Relaxed structures from a DFT study of atomic H adsorbed on Rh(111) precovered with 5.1 H per nm²

They can include metastable forms and reference structures, such as a clean host or a free molecule. Learned potentials proposed many of the starting structures, and made any amorphous part.

A slab (H8Rh100), relaxed in rev-vdW-DF2 with the first 50 atoms held:
108
Lattice="13.4753 0 0 -6.7377 11.67 0 0 0 22.5" pbc="T T F"
Rh 0 1.556 6
Rh 2.695 1.556 6
Rh 5.39 1.556 6
Rh 8.085 1.556 6
Rh 10.78 1.556 6
Rh -1.347 3.89 6
Rh 1.348 3.89 6
Rh 4.043 3.89 6
Rh 6.738 3.89 6
Rh 9.433 3.89 6
Rh -2.695 6.224 6
Rh 0 6.224 6
Rh 2.695 6.224 6
Rh 5.39 6.224 6
Rh 8.085 6.224 6
Rh -4.043 8.558 6
Rh -1.347 8.558 6
Rh 1.348 8.558 6
Rh 4.043 8.558 6
Rh 6.738 8.558 6
Rh -5.39 10.892 6
Rh -2.695 10.892 6
Rh 0 10.892 6
Rh 2.695 10.892 6
Rh 5.39 10.892 6
Rh 1.348 0.778 8.2
Rh 4.043 0.778 8.2
Rh 6.738 0.778 8.2
Rh 9.433 0.778 8.2
Rh 12.128 0.778 8.2
Rh 0 3.112 8.2
Rh 2.695 3.112 8.2
Rh 5.39 3.112 8.2
Rh 8.085 3.112 8.2
Rh 10.78 3.112 8.2
Rh -1.347 5.446 8.2
Rh 1.348 5.446 8.2
Rh 4.043 5.446 8.2
Rh 6.738 5.446 8.2
Rh 9.433 5.446 8.2
Rh -2.695 7.78 8.2
Rh 0 7.78 8.2
Rh 2.695 7.78 8.2
Rh 5.39 7.78 8.2
Rh 8.085 7.78 8.2
Rh -4.043 10.114 8.2
Rh -1.347 10.114 8.2
Rh 1.348 10.114 8.2
Rh 4.043 10.114 8.2
Rh 6.738 10.114 8.2
Rh -0.001 0 10.355
Rh 2.698 -0.001 10.365
Rh 5.39 0 10.373
Rh 8.082 0 10.364
Rh 10.78 0 10.363
Rh -1.347 2.337 10.364
Rh 1.348 2.334 10.361
Rh 4.045 2.331 10.364
Rh 6.736 2.333 10.363
Rh 9.431 2.336 10.354
Rh -2.694 4.669 10.364
Rh -0.001 4.669 10.368
Rh 2.694 4.667 10.356
Rh 5.391 4.668 10.363
Rh 8.083 4.671 10.365
Rh -1.35 7.003 10.361
Rh 1.345 7.003 10.357
Rh 4.043 7.003 10.355
Rh 6.737 7.002 10.367
Rh 9.429 7.003 10.364
Rh -5.39 9.336 10.363
Rh -2.695 9.338 10.364
Rh -0.003 9.34 10.363
Rh 2.695 9.336 10.364
Rh 5.391 9.335 10.362
Rh -0.003 1.528 12.544
Rh 2.677 1.567 12.548
Rh 8.114 1.572 12.544
Rh 10.768 1.562 12.531
Rh 1.38 3.901 12.549
Rh 4.03 3.899 12.532
Rh 9.432 3.877 12.528
Rh -2.71 6.232 12.548
Rh 2.69 6.223 12.52
Rh -1.346 8.539 12.548
Rh 1.351 8.546 12.53
Rh 4.044 8.529 12.546
Rh -4.033 8.568 12.55
Rh -5.405 10.897 12.531
Rh 5.409 10.91 12.549
Rh 5.39 1.6 12.582
Rh -1.37 3.875 12.586
Rh 6.731 3.877 12.552
Rh 5.354 6.231 12.554
Rh 8.105 6.207 12.581
Rh 0.025 6.253 12.554
Rh 6.722 8.581 12.556
Rh -2.735 10.873 12.584
Rh 0.036 10.87 12.582
Rh 2.686 10.896 12.553
H 4.016 0.793 13.541
H 6.777 0.796 13.533
H 0.016 3.09 13.528
H 6.73 5.429 13.538
H -1.348 5.46 13.533
H 8.098 7.784 13.54
H -1.35 10.08 13.54
H 4.053 10.106 13.526

A slab (H8Rh100), relaxed in rev-vdW-DF2 with the first 50 atoms held:
108
Lattice="13.4753 0 0 -6.7377 11.67 0 0 0 22.5" pbc="T T F"
Rh 0 1.556 6
Rh 2.695 1.556 6
Rh 5.39 1.556 6
Rh 8.085 1.556 6
Rh 10.78 1.556 6
Rh -1.347 3.89 6
Rh 1.348 3.89 6
Rh 4.043 3.89 6
Rh 6.738 3.89 6
Rh 9.433 3.89 6
Rh -2.695 6.224 6
Rh 0 6.224 6
Rh 2.695 6.224 6
Rh 5.39 6.224 6
Rh 8.085 6.224 6
Rh -4.043 8.558 6
Rh -1.347 8.558 6
Rh 1.348 8.558 6
Rh 4.043 8.558 6
Rh 6.738 8.558 6
Rh -5.39 10.892 6
Rh -2.695 10.892 6
Rh 0 10.892 6
Rh 2.695 10.892 6
Rh 5.39 10.892 6
Rh 1.348 0.778 8.2
Rh 4.043 0.778 8.2
Rh 6.738 0.778 8.2
Rh 9.433 0.778 8.2
Rh 12.128 0.778 8.2
Rh 0 3.112 8.2
Rh 2.695 3.112 8.2
Rh 5.39 3.112 8.2
Rh 8.085 3.112 8.2
Rh 10.78 3.112 8.2
Rh -1.347 5.446 8.2
Rh 1.348 5.446 8.2
Rh 4.043 5.446 8.2
Rh 6.738 5.446 8.2
Rh 9.433 5.446 8.2
Rh -2.695 7.78 8.2
Rh 0 7.78 8.2
Rh 2.695 7.78 8.2
Rh 5.39 7.78 8.2
Rh 8.085 7.78 8.2
Rh -4.043 10.114 8.2
Rh -1.347 10.114 8.2
Rh 1.348 10.114 8.2
Rh 4.043 10.114 8.2
Rh 6.738 10.114 8.2
Rh 2.695 -0.001 10.363
Rh 5.39 -0.001 10.354
Rh 10.779 0 10.363
Rh 13.473 0.001 10.353
Rh 1.345 2.335 10.363
Rh 4.042 2.336 10.355
Rh 6.738 2.336 10.357
Rh 9.434 2.334 10.363
Rh 12.127 2.333 10.367
Rh -2.694 4.667 10.363
Rh -0.003 4.667 10.365
Rh 2.694 4.669 10.361
Rh 5.39 4.669 10.368
Rh 8.086 4.669 10.362
Rh -4.043 7.003 10.363
Rh -1.349 7.002 10.363
Rh 1.347 7.003 10.355
Rh 4.044 7.002 10.364
Rh 6.737 7.001 10.364
Rh -5.388 9.335 10.364
Rh -2.696 9.336 10.368
Rh -0.002 9.335 10.362
Rh 2.695 9.336 10.369
Rh 5.39 9.336 10.363
Rh 1.35 11.667 10.364
Rh 2.704 1.564 12.531
Rh 5.39 1.562 12.52
Rh 8.075 1.562 12.531
Rh -2.692 6.207 12.549
Rh 0.008 6.231 12.529
Rh 2.67 6.239 12.545
Rh 8.1 6.232 12.548
Rh 6.734 8.559 12.534
Rh -5.409 10.909 12.547
Rh -0.031 10.903 12.546
Rh 5.415 10.908 12.546
Rh 0.01 1.527 12.55
Rh 10.764 1.537 12.555
Rh -1.345 3.917 12.581
Rh 1.365 3.897 12.552
Rh 4.029 3.854 12.553
Rh 6.744 3.853 12.552
Rh 9.413 3.896 12.551
Rh 5.391 6.249 12.585
Rh -4.071 8.549 12.584
Rh 1.337 8.526 12.552
Rh 4.055 8.541 12.557
Rh -1.326 8.561 12.557
Rh -2.673 10.923 12.553
Rh 2.688 10.921 12.584
H 0.026 3.112 13.536
H 10.767 3.123 13.539
H 4.024 5.445 13.526
H 6.759 5.433 13.533
H -2.693 7.765 13.538
H -4.047 10.134 13.53
H 1.326 10.115 13.53
H 4.064 10.123 13.533

A slab (H8Rh100), relaxed in rev-vdW-DF2 with the first 50 atoms held:
108
Lattice="13.4753 0 0 -6.7377 11.67 0 0 0 22.5" pbc="T T F"
Rh 0 1.556 6
Rh 2.695 1.556 6
Rh 5.39 1.556 6
Rh 8.085 1.556 6
Rh 10.78 1.556 6
Rh -1.347 3.89 6
Rh 1.348 3.89 6
Rh 4.043 3.89 6
Rh 6.738 3.89 6
Rh 9.433 3.89 6
Rh -2.695 6.224 6
Rh 0 6.224 6
Rh 2.695 6.224 6
Rh 5.39 6.224 6
Rh 8.085 6.224 6
Rh -4.043 8.558 6
Rh -1.347 8.558 6
Rh 1.348 8.558 6
Rh 4.043 8.558 6
Rh 6.738 8.558 6
Rh -5.39 10.892 6
Rh -2.695 10.892 6
Rh 0 10.892 6
Rh 2.695 10.892 6
Rh 5.39 10.892 6
Rh 1.348 0.778 8.2
Rh 4.043 0.778 8.2
Rh 6.738 0.778 8.2
Rh 9.433 0.778 8.2
Rh 12.128 0.778 8.2
Rh 0 3.112 8.2
Rh 2.695 3.112 8.2
Rh 5.39 3.112 8.2
Rh 8.085 3.112 8.2
Rh 10.78 3.112 8.2
Rh -1.347 5.446 8.2
Rh 1.348 5.446 8.2
Rh 4.043 5.446 8.2
Rh 6.738 5.446 8.2
Rh 9.433 5.446 8.2
Rh -2.695 7.78 8.2
Rh 0 7.78 8.2
Rh 2.695 7.78 8.2
Rh 5.39 7.78 8.2
Rh 8.085 7.78 8.2
Rh -4.043 10.114 8.2
Rh -1.347 10.114 8.2
Rh 1.348 10.114 8.2
Rh 4.043 10.114 8.2
Rh 6.738 10.114 8.2
Rh 0.001 0 10.363
Rh 2.695 0.003 10.364
Rh 5.388 0.004 10.364
Rh 8.085 0.002 10.364
Rh 10.781 0 10.362
Rh -1.349 2.335 10.356
Rh 1.351 2.334 10.364
Rh 4.043 2.334 10.374
Rh 6.735 2.334 10.364
Rh 9.432 2.335 10.363
Rh 0 4.668 10.362
Rh 2.696 4.666 10.365
Rh 5.388 4.665 10.366
Rh 8.085 4.668 10.361
Rh 10.779 4.667 10.369
Rh -4.041 6.999 10.364
Rh -1.349 6.999 10.364
Rh 1.347 7.001 10.361
Rh 4.041 7.002 10.363
Rh 6.737 7.002 10.356
Rh -5.391 9.336 10.363
Rh -2.696 9.336 10.354
Rh 0.001 9.336 10.357
Rh 2.695 9.338 10.362
Rh 5.389 9.336 10.362
Rh -0.011 1.556 12.529
Rh 10.805 1.575 12.548
Rh 1.33 3.902 12.548
Rh 6.756 3.901 12.548
Rh 0.018 6.236 12.548
Rh 5.397 6.237 12.529
Rh 8.06 6.24 12.547
Rh 6.739 8.531 12.548
Rh -4.034 8.567 12.528
Rh -1.349 8.569 12.526
Rh 1.319 8.576 12.55
Rh -2.696 10.858 12.546
Rh 0.003 10.878 12.529
Rh 2.655 1.533 12.584
Rh 5.423 1.53 12.582
Rh 8.073 1.56 12.554
Rh -1.34 3.859 12.552
Rh 4.046 3.935 12.584
Rh 9.42 3.869 12.556
Rh 2.694 6.214 12.554
Rh -2.695 6.255 12.586
Rh 4.057 8.569 12.552
Rh -5.382 10.897 12.557
Rh 2.696 10.873 12.551
Rh 5.373 10.9 12.553
H 4.041 0.732 13.536
H 9.448 0.776 13.529
H 2.672 3.134 13.539
H 5.425 3.124 13.54
H -1.323 5.448 13.533
H 9.414 5.454 13.534
H 2.688 7.787 13.531
H 6.736 10.101 13.534

A slab (H8Rh100), relaxed in rev-vdW-DF2 with the first 50 atoms held:
108
Lattice="13.4753 0 0 -6.7377 11.67 0 0 0 22.5" pbc="T T F"
Rh 0 1.556 6
Rh 2.695 1.556 6
Rh 5.39 1.556 6
Rh 8.085 1.556 6
Rh 10.78 1.556 6
Rh -1.347 3.89 6
Rh 1.348 3.89 6
Rh 4.043 3.89 6
Rh 6.738 3.89 6
Rh 9.433 3.89 6
Rh -2.695 6.224 6
Rh 0 6.224 6
Rh 2.695 6.224 6
Rh 5.39 6.224 6
Rh 8.085 6.224 6
Rh -4.043 8.558 6
Rh -1.347 8.558 6
Rh 1.348 8.558 6
Rh 4.043 8.558 6
Rh 6.738 8.558 6
Rh -5.39 10.892 6
Rh -2.695 10.892 6
Rh 0 10.892 6
Rh 2.695 10.892 6
Rh 5.39 10.892 6
Rh 1.348 0.778 8.2
Rh 4.043 0.778 8.2
Rh 6.738 0.778 8.2
Rh 9.433 0.778 8.2
Rh 12.128 0.778 8.2
Rh 0 3.112 8.2
Rh 2.695 3.112 8.2
Rh 5.39 3.112 8.2
Rh 8.085 3.112 8.2
Rh 10.78 3.112 8.2
Rh -1.347 5.446 8.2
Rh 1.348 5.446 8.2
Rh 4.043 5.446 8.2
Rh 6.738 5.446 8.2
Rh 9.433 5.446 8.2
Rh -2.695 7.78 8.2
Rh 0 7.78 8.2
Rh 2.695 7.78 8.2
Rh 5.39 7.78 8.2
Rh 8.085 7.78 8.2
Rh -4.043 10.114 8.2
Rh -1.347 10.114 8.2
Rh 1.348 10.114 8.2
Rh 4.043 10.114 8.2
Rh 6.738 10.114 8.2
Rh 0 0 10.362
Rh 2.694 0 10.362
Rh 5.388 0.003 10.362
Rh 8.085 0.001 10.363
Rh 10.781 0 10.363
Rh -1.347 2.335 10.363
Rh 1.347 2.334 10.364
Rh 4.043 2.333 10.368
Rh 6.736 2.334 10.364
Rh 9.434 2.334 10.363
Rh -2.692 4.67 10.365
Rh 0 4.668 10.368
Rh 2.694 4.667 10.355
Rh 5.39 4.668 10.362
Rh 8.086 4.669 10.356
Rh -4.04 7.003 10.364
Rh -1.348 7.002 10.368
Rh 1.346 7.001 10.355
Rh 4.043 7.002 10.363
Rh 6.736 7.005 10.364
Rh -2.697 9.337 10.362
Rh -0.002 9.337 10.356
Rh 2.696 9.337 10.356
Rh 5.39 9.337 10.367
Rh 8.082 9.336 10.364
Rh 6.764 3.908 12.547
Rh 9.42 3.894 12.53
Rh 2.682 6.218 12.526
Rh 8.082 6.21 12.528
Rh -4.058 8.567 12.547
Rh 1.343 8.557 12.521
Rh -5.375 10.902 12.549
Rh 0.002 10.883 12.529
Rh 2.695 10.861 12.549
Rh -0.001 1.536 12.55
Rh 5.414 1.543 12.58
Rh 2.67 1.557 12.555
Rh 8.072 1.561 12.553
Rh 10.788 1.565 12.553
Rh -1.37 3.877 12.578
Rh 1.384 3.897 12.552
Rh 4.023 3.916 12.551
Rh -2.719 6.215 12.582
Rh 0.034 6.248 12.555
Rh 5.384 6.207 12.553
Rh 6.756 8.541 12.582
Rh -1.321 8.589 12.555
Rh 4.005 8.562 12.554
Rh -2.695 10.875 12.551
Rh 5.372 10.913 12.554
H 4.039 0.761 13.54
H 9.434 0.767 13.531
H 0.012 3.09 13.53
H 5.414 3.129 13.529
H -1.348 5.443 13.537
H -2.699 7.8 13.532
H 5.38 7.758 13.538
H 6.752 10.122 13.536

A slab (H9Rh100), relaxed in rev-vdW-DF2 with the first 50 atoms held:
109
Lattice="13.4753 0 0 -6.7377 11.67 0 0 0 20" pbc="T T F"
Rh 0 1.556 6
Rh 2.695 1.556 6
Rh 5.39 1.556 6
Rh 8.085 1.556 6
Rh 10.78 1.556 6
Rh -1.347 3.89 6
Rh 1.348 3.89 6
Rh 4.043 3.89 6
Rh 6.738 3.89 6
Rh 9.433 3.89 6
Rh -2.695 6.224 6
Rh 0 6.224 6
Rh 2.695 6.224 6
Rh 5.39 6.224 6
Rh 8.085 6.224 6
Rh -4.043 8.558 6
Rh -1.347 8.558 6
Rh 1.348 8.558 6
Rh 4.043 8.558 6
Rh 6.738 8.558 6
Rh -5.39 10.892 6
Rh -2.695 10.892 6
Rh 0 10.892 6
Rh 2.695 10.892 6
Rh 5.39 10.892 6
Rh 1.348 0.778 8.2
Rh 4.043 0.778 8.2
Rh 6.738 0.778 8.2
Rh 9.433 0.778 8.2
Rh 12.128 0.778 8.2
Rh 0 3.112 8.2
Rh 2.695 3.112 8.2
Rh 5.39 3.112 8.2
Rh 8.085 3.112 8.2
Rh 10.78 3.112 8.2
Rh -1.347 5.446 8.2
Rh 1.348 5.446 8.2
Rh 4.043 5.446 8.2
Rh 6.738 5.446 8.2
Rh 9.433 5.446 8.2
Rh -2.695 7.78 8.2
Rh 0 7.78 8.2
Rh 2.695 7.78 8.2
Rh 5.39 7.78 8.2
Rh 8.085 7.78 8.2
Rh -4.043 10.114 8.2
Rh -1.347 10.114 8.2
Rh 1.348 10.114 8.2
Rh 4.043 10.114 8.2
Rh 6.738 10.114 8.2
Rh 0.001 0 10.363
Rh 2.695 0.002 10.361
Rh 5.39 0 10.363
Rh 8.086 0.001 10.362
Rh 10.78 0.001 10.354
Rh -1.347 2.335 10.362
Rh 1.35 2.336 10.365
Rh 4.042 2.335 10.368
Rh 6.736 2.334 10.362
Rh 9.432 2.334 10.368
Rh 0.001 4.668 10.361
Rh 2.695 4.668 10.368
Rh 5.389 4.668 10.353
Rh 8.086 4.667 10.363
Rh 10.779 4.668 10.364
Rh -1.349 7.002 10.361
Rh 1.347 7.002 10.362
Rh 4.041 7.002 10.362
Rh 6.736 7.004 10.363
Rh 9.431 7.001 10.362
Rh -2.696 9.336 10.361
Rh -0.001 9.336 10.364
Rh 2.696 9.336 10.362
Rh 5.39 9.336 10.368
Rh 8.083 9.336 10.364
Rh -0.004 1.557 12.533
Rh -1.333 3.896 12.547
Rh 6.712 3.9 12.546
Rh -0.021 6.239 12.547
Rh 5.386 6.197 12.545
Rh 8.086 6.227 12.532
Rh -1.332 8.569 12.549
Rh -5.379 10.904 12.548
Rh -2.695 10.869 12.547
Rh 2.721 10.909 12.545
Rh 2.671 1.54 12.58
Rh 8.073 1.533 12.554
Rh 10.788 1.527 12.552
Rh 5.414 1.557 12.555
Rh 1.322 3.879 12.58
Rh 4.072 3.911 12.552
Rh 9.428 3.921 12.584
Rh -2.7 6.208 12.551
Rh 2.706 6.248 12.556
Rh 1.346 8.542 12.551
Rh 6.758 8.542 12.581
Rh -4.06 8.564 12.553
Rh 4.014 8.562 12.555
Rh -0.017 10.901 12.552
Rh 5.371 10.917 12.553
H 4.05 0.752 13.535
H 2.695 3.107 13.537
H 8.066 3.114 13.534
H 10.798 3.116 13.533
H 1.331 5.463 13.535
H -2.687 7.783 13.533
H 5.386 7.758 13.534
H 1.352 10.113 13.526
H 6.751 10.12 13.535

A slab (H9Rh100), relaxed in rev-vdW-DF2 with the first 50 atoms held:
109
Lattice="13.4753 0 0 -6.7377 11.67 0 0 0 20" pbc="T T F"
Rh 0 1.556 6
Rh 2.695 1.556 6
Rh 5.39 1.556 6
Rh 8.085 1.556 6
Rh 10.78 1.556 6
Rh -1.347 3.89 6
Rh 1.348 3.89 6
Rh 4.043 3.89 6
Rh 6.738 3.89 6
Rh 9.433 3.89 6
Rh -2.695 6.224 6
Rh 0 6.224 6
Rh 2.695 6.224 6
Rh 5.39 6.224 6
Rh 8.085 6.224 6
Rh -4.043 8.558 6
Rh -1.347 8.558 6
Rh 1.348 8.558 6
Rh 4.043 8.558 6
Rh 6.738 8.558 6
Rh -5.39 10.892 6
Rh -2.695 10.892 6
Rh 0 10.892 6
Rh 2.695 10.892 6
Rh 5.39 10.892 6
Rh 1.348 0.778 8.2
Rh 4.043 0.778 8.2
Rh 6.738 0.778 8.2
Rh 9.433 0.778 8.2
Rh 12.128 0.778 8.2
Rh 0 3.112 8.2
Rh 2.695 3.112 8.2
Rh 5.39 3.112 8.2
Rh 8.085 3.112 8.2
Rh 10.78 3.112 8.2
Rh -1.347 5.446 8.2
Rh 1.348 5.446 8.2
Rh 4.043 5.446 8.2
Rh 6.738 5.446 8.2
Rh 9.433 5.446 8.2
Rh -2.695 7.78 8.2
Rh 0 7.78 8.2
Rh 2.695 7.78 8.2
Rh 5.39 7.78 8.2
Rh 8.085 7.78 8.2
Rh -4.043 10.114 8.2
Rh -1.347 10.114 8.2
Rh 1.348 10.114 8.2
Rh 4.043 10.114 8.2
Rh 6.738 10.114 8.2
Rh -0.001 0.002 10.363
Rh 2.694 0 10.368
Rh 5.388 0 10.362
Rh 8.086 0.002 10.355
Rh 10.781 0.002 10.364
Rh -1.347 2.336 10.364
Rh 1.348 2.333 10.365
Rh 4.039 2.335 10.364
Rh 6.737 2.336 10.354
Rh 9.434 2.336 10.362
Rh -2.695 4.669 10.362
Rh -0.002 4.668 10.369
Rh 2.693 4.667 10.363
Rh 5.389 4.668 10.364
Rh 8.086 4.669 10.368
Rh -4.043 7.001 10.363
Rh -1.349 7 10.362
Rh 1.347 7 10.364
Rh 4.041 7.001 10.362
Rh 6.737 7.001 10.364
Rh -5.39 9.337 10.363
Rh -2.697 9.335 10.357
Rh -0.001 9.335 10.362
Rh 2.694 9.335 10.362
Rh 5.39 9.336 10.364
Rh -0.021 1.55 12.545
Rh 8.073 1.537 12.522
Rh 5.419 1.57 12.545
Rh -2.698 6.238 12.524
Rh 2.687 6.243 12.548
Rh 5.397 6.24 12.546
Rh -4.021 8.576 12.548
Rh -1.367 8.573 12.55
Rh -2.684 10.864 12.549
Rh 0.009 10.898 12.528
Rh 2.665 10.908 12.549
Rh 10.775 1.538 12.55
Rh 2.695 1.582 12.581
Rh -1.35 3.894 12.58
Rh 1.361 3.886 12.559
Rh 4.039 3.875 12.553
Rh 6.72 3.871 12.557
Rh 9.43 3.891 12.582
Rh -0.005 6.226 12.581
Rh 8.085 6.223 12.58
Rh 4.04 8.543 12.55
Rh 1.362 8.57 12.551
Rh 6.718 8.568 12.551
Rh -5.402 10.867 12.553
Rh 5.402 10.901 12.551
H 1.331 0.773 13.537
H 4.074 0.782 13.529
H 4.048 5.453 13.535
H 0.007 7.801 13.55
H 8.086 7.799 13.546
H 4.037 10.115 13.527
H 10.784 3.085 13.571
H 0.012 4.661 13.566
H 8.061 4.657 13.564

A slab (H9Rh100), relaxed in rev-vdW-DF2 with the first 50 atoms held:
109
Lattice="13.4753 0 0 -6.7377 11.67 0 0 0 20" pbc="T T F"
Rh 0 1.556 6
Rh 2.695 1.556 6
Rh 5.39 1.556 6
Rh 8.085 1.556 6
Rh 10.78 1.556 6
Rh -1.347 3.89 6
Rh 1.348 3.89 6
Rh 4.043 3.89 6
Rh 6.738 3.89 6
Rh 9.433 3.89 6
Rh -2.695 6.224 6
Rh 0 6.224 6
Rh 2.695 6.224 6
Rh 5.39 6.224 6
Rh 8.085 6.224 6
Rh -4.043 8.558 6
Rh -1.347 8.558 6
Rh 1.348 8.558 6
Rh 4.043 8.558 6
Rh 6.738 8.558 6
Rh -5.39 10.892 6
Rh -2.695 10.892 6
Rh 0 10.892 6
Rh 2.695 10.892 6
Rh 5.39 10.892 6
Rh 1.348 0.778 8.2
Rh 4.043 0.778 8.2
Rh 6.738 0.778 8.2
Rh 9.433 0.778 8.2
Rh 12.128 0.778 8.2
Rh 0 3.112 8.2
Rh 2.695 3.112 8.2
Rh 5.39 3.112 8.2
Rh 8.085 3.112 8.2
Rh 10.78 3.112 8.2
Rh -1.347 5.446 8.2
Rh 1.348 5.446 8.2
Rh 4.043 5.446 8.2
Rh 6.738 5.446 8.2
Rh 9.433 5.446 8.2
Rh -2.695 7.78 8.2
Rh 0 7.78 8.2
Rh 2.695 7.78 8.2
Rh 5.39 7.78 8.2
Rh 8.085 7.78 8.2
Rh -4.043 10.114 8.2
Rh -1.347 10.114 8.2
Rh 1.348 10.114 8.2
Rh 4.043 10.114 8.2
Rh 6.738 10.114 8.2
Rh 2.694 0.001 10.353
Rh 5.394 0 10.354
Rh 8.088 0.004 10.369
Rh 10.774 0.005 10.364
Rh 13.47 0.004 10.354
Rh 1.341 2.339 10.364
Rh 4.043 2.335 10.356
Rh 6.744 2.335 10.364
Rh 9.433 2.339 10.378
Rh 12.121 2.339 10.372
Rh -0.005 4.667 10.375
Rh 2.69 4.67 10.362
Rh 5.391 4.67 10.354
Rh 8.09 4.666 10.372
Rh 10.78 4.663 10.383
Rh -1.348 6.994 10.365
Rh 1.345 7 10.361
Rh 4.042 7.003 10.359
Rh 6.738 7 10.36
Rh 9.435 6.996 10.364
Rh -2.695 9.332 10.355
Rh 0.001 9.335 10.363
Rh 2.693 9.338 10.362
Rh 5.388 9.337 10.362
Rh 8.083 9.334 10.354
Rh 0.021 1.514 12.549
Rh 2.71 1.545 12.523
Rh 5.373 1.541 12.523
Rh 4.05 3.88 12.521
Rh 6.693 3.898 12.547
Rh 2.718 6.236 12.545
Rh 5.389 6.197 12.543
Rh 8.064 6.259 12.548
Rh 1.343 8.543 12.548
Rh -4.044 8.582 12.524
Rh -1.363 8.576 12.53
Rh 6.762 8.58 12.548
Rh -5.387 10.892 12.519
Rh -2.701 10.894 12.521
Rh 5.405 10.895 12.527
Rh 8.036 1.541 12.586
Rh 10.803 1.525 12.579
Rh -1.34 3.878 12.613
Rh 1.394 3.868 12.58
Rh 9.41 3.9 12.621
Rh -2.697 6.279 12.58
Rh 0.005 6.273 12.578
Rh 4.032 8.567 12.55
Rh -0.045 10.896 12.554
Rh 2.717 10.871 12.574
H 9.437 0.746 13.547
H 0.042 3.074 13.548
H -1.342 5.487 13.549
H 1.388 5.465 13.537
H 5.4 7.773 13.521
H 1.345 10.094 13.534
H 8.027 3.111 13.558
H 10.787 3.097 13.564
H 9.409 5.493 13.552

A slab (H9Rh100), relaxed in rev-vdW-DF2 with the first 50 atoms held:
109
Lattice="13.4753 0 0 -6.7377 11.67 0 0 0 20" pbc="T T F"
Rh 0 1.556 6
Rh 2.695 1.556 6
Rh 5.39 1.556 6
Rh 8.085 1.556 6
Rh 10.78 1.556 6
Rh -1.347 3.89 6
Rh 1.348 3.89 6
Rh 4.043 3.89 6
Rh 6.738 3.89 6
Rh 9.433 3.89 6
Rh -2.695 6.224 6
Rh 0 6.224 6
Rh 2.695 6.224 6
Rh 5.39 6.224 6
Rh 8.085 6.224 6
Rh -4.043 8.558 6
Rh -1.347 8.558 6
Rh 1.348 8.558 6
Rh 4.043 8.558 6
Rh 6.738 8.558 6
Rh -5.39 10.892 6
Rh -2.695 10.892 6
Rh 0 10.892 6
Rh 2.695 10.892 6
Rh 5.39 10.892 6
Rh 1.348 0.778 8.2
Rh 4.043 0.778 8.2
Rh 6.738 0.778 8.2
Rh 9.433 0.778 8.2
Rh 12.128 0.778 8.2
Rh 0 3.112 8.2
Rh 2.695 3.112 8.2
Rh 5.39 3.112 8.2
Rh 8.085 3.112 8.2
Rh 10.78 3.112 8.2
Rh -1.347 5.446 8.2
Rh 1.348 5.446 8.2
Rh 4.043 5.446 8.2
Rh 6.738 5.446 8.2
Rh 9.433 5.446 8.2
Rh -2.695 7.78 8.2
Rh 0 7.78 8.2
Rh 2.695 7.78 8.2
Rh 5.39 7.78 8.2
Rh 8.085 7.78 8.2
Rh -4.043 10.114 8.2
Rh -1.347 10.114 8.2
Rh 1.348 10.114 8.2
Rh 4.043 10.114 8.2
Rh 6.738 10.114 8.2
Rh 0.001 0.003 10.357
Rh 2.697 0.001 10.367
Rh 5.389 0.002 10.362
Rh 8.084 -0.001 10.355
Rh 10.78 0.003 10.365
Rh -1.347 2.334 10.364
Rh 1.347 2.334 10.367
Rh 4.039 2.334 10.364
Rh 6.736 2.332 10.363
Rh 9.432 2.334 10.361
Rh -2.694 4.667 10.361
Rh -0.001 4.667 10.365
Rh 2.693 4.67 10.365
Rh 5.387 4.667 10.362
Rh 8.083 4.668 10.356
Rh -4.043 7.005 10.362
Rh -1.346 7.003 10.356
Rh 1.348 7.002 10.368
Rh 4.038 7.003 10.362
Rh 6.736 7.002 10.361
Rh -5.389 9.339 10.362
Rh -2.696 9.336 10.363
Rh 0 9.335 10.361
Rh 2.695 9.336 10.362
Rh 5.389 9.337 10.356
Rh 5.398 1.546 12.549
Rh 8.075 1.55 12.525
Rh 6.761 3.907 12.549
Rh 9.408 3.902 12.547
Rh -2.69 6.233 12.528
Rh 5.391 6.225 12.531
Rh 8.082 6.197 12.549
Rh -1.347 8.527 12.546
Rh -4.03 8.551 12.549
Rh 4.065 8.561 12.543
Rh 0.025 10.909 12.548
Rh -0.018 1.549 12.552
Rh 2.708 1.562 12.602
Rh 10.775 1.556 12.586
Rh -1.351 3.905 12.552
Rh 1.342 3.89 12.574
Rh 4.042 3.907 12.552
Rh -0.036 6.232 12.552
Rh 2.719 6.215 12.584
Rh 1.336 8.583 12.557
Rh 6.713 8.565 12.553
Rh -5.417 10.875 12.559
Rh -2.694 10.888 12.576
Rh 2.673 10.89 12.56
Rh 5.415 10.883 12.553
H 5.402 3.111 13.533
H 2.71 7.799 13.54
H 8.09 7.773 13.53
H -1.317 10.093 13.538
H 4.037 11.647 13.544
H 1.334 2.332 13.558
H 10.776 3.134 13.554
H 1.344 5.45 13.551
H -4.052 11.655 13.553
